Relaxed structures from a DFT study of N on S's site next to a vacancy of S in WS2 (P63/mmc); 2H polytype, at the measured lattice

They can include metastable forms, forms that only their symmetry keeps from distorting, and reference structures, such as a clean host or a free molecule. Many lattices were held, and may come from another functional. Learned potentials proposed many of the starting structures, and made any amorphous part.

A supercell with the defect (1 N, 78 S and 40 W atoms, charge -1), relaxed in r2SCAN:
119
Lattice="6.306 -10.9223 0 3.153 0 12.323 -11.0355 -8.1917 0" pbc="T T T"
S -3.156 -18.203 1.512
S -4.73 -15.474 1.515
S -1.578 -15.473 1.515
S -6.306 -12.743 1.514
S -3.154 -12.743 1.517
S 0 -12.742 1.511
S 3.155 -12.745 1.505
S -7.884 -10.01 1.511
S -4.73 -10.012 1.515
S -1.578 -10.013 1.513
S 1.576 -10.013 1.511
S 4.728 -10.015 1.512
S -6.307 -7.28 1.513
S -3.156 -7.28 1.51
S -0.002 -7.282 1.509
S 3.153 -7.283 1.511
S -4.729 -4.548 1.509
S -1.583 -4.548 1.505
S 1.573 -4.55 1.508
S -0.006 -1.817 1.509
W -4.732 -17.295 3.08
W -1.578 -17.294 3.08
W -6.308 -14.564 3.08
W -3.154 -14.564 3.083
W 0.001 -14.562 3.078
W -7.884 -11.832 3.077
W -4.73 -11.833 3.083
W -1.575 -11.832 3.081
W 1.577 -11.833 3.076
W 4.726 -11.833 3.08
W -9.462 -9.102 3.077
W -6.308 -9.101 3.08
W -3.153 -9.1 3.079
W -0.001 -9.102 3.077
W 3.152 -9.103 3.079
W -4.729 -6.368 3.078
W -1.579 -6.37 3.073
W 1.575 -6.372 3.075
W -3.155 -3.639 3.076
W -0.004 -3.64 3.074
S -3.155 -18.205 4.645
S -4.732 -15.474 4.648
S -1.576 -15.473 4.648
S -6.31 -12.742 4.647
S -3.153 -12.742 4.65
S 0.002 -12.742 4.647
S 3.151 -12.743 4.646
S -7.886 -10.012 4.644
S -4.73 -10.01 4.648
S -1.576 -10.01 4.647
S 1.575 -10.013 4.645
S 4.727 -10.012 4.647
S -6.306 -7.28 4.646
S -3.153 -7.279 4.645
S -0.002 -7.28 4.643
S 3.15 -7.281 4.645
S -1.58 -4.552 4.64
S 1.575 -4.552 4.639
S -4.73 -4.55 4.646
S -0.002 -1.82 4.64
S -0.012 -3.627 7.508
S 1.553 -0.918 7.604
S -1.602 -17.3 7.688
S -3.152 -14.562 7.727
S -0.001 -14.57 7.717
S 3.162 -14.568 7.694
S -4.736 -11.833 7.725
S -1.577 -11.837 7.722
S 1.586 -11.839 7.708
S 4.751 -11.842 7.668
S -6.325 -9.12 7.683
S -3.159 -9.104 7.713
S 0.005 -9.105 7.704
S 3.168 -9.101 7.704
S 6.331 -9.102 7.696
S -4.731 -6.372 7.701
S -1.576 -6.359 7.692
S 1.591 -6.363 7.685
S 4.743 -6.363 7.719
S 3.158 -3.619 7.675
W 7.894 -10.099 9.215
W -6.328 -7.295 9.249
W -1.491 -4.495 9.22
W 1.507 -4.479 9.194
W 0.048 -1.905 9.17
W 3.075 -1.774 9.205
W -1.581 -15.492 9.282
W 1.59 -15.479 9.268
W 3.183 -12.751 9.259
W -3.157 -12.739 9.291
W 0.011 -12.749 9.281
W -4.751 -10.008 9.278
W -1.575 -10.007 9.277
W 1.591 -10.014 9.269
W 4.768 -10.026 9.251
W -3.15 -7.272 9.265
W 0.008 -7.266 9.251
W 3.159 -7.272 9.267
W 6.313 -7.291 9.285
W 4.71 -4.538 9.28
N 0.035 -3.582 10.249
S -1.608 -17.372 10.82
S 0.013 -14.58 10.841
S 3.222 -14.568 10.818
S 4.851 -11.882 10.786
S -4.752 -11.823 10.849
S -1.567 -11.828 10.845
S 1.61 -11.837 10.832
S 6.356 -9.18 10.816
S -6.397 -9.101 10.81
S -3.16 -9.087 10.837
S 0.014 -9.083 10.827
S 3.18 -9.108 10.825
S -4.738 -6.381 10.822
S 4.721 -6.366 10.843
S -1.545 -6.312 10.809
S 1.559 -6.294 10.8
S 3.039 -3.563 10.799
S -3.15 -14.573 10.851
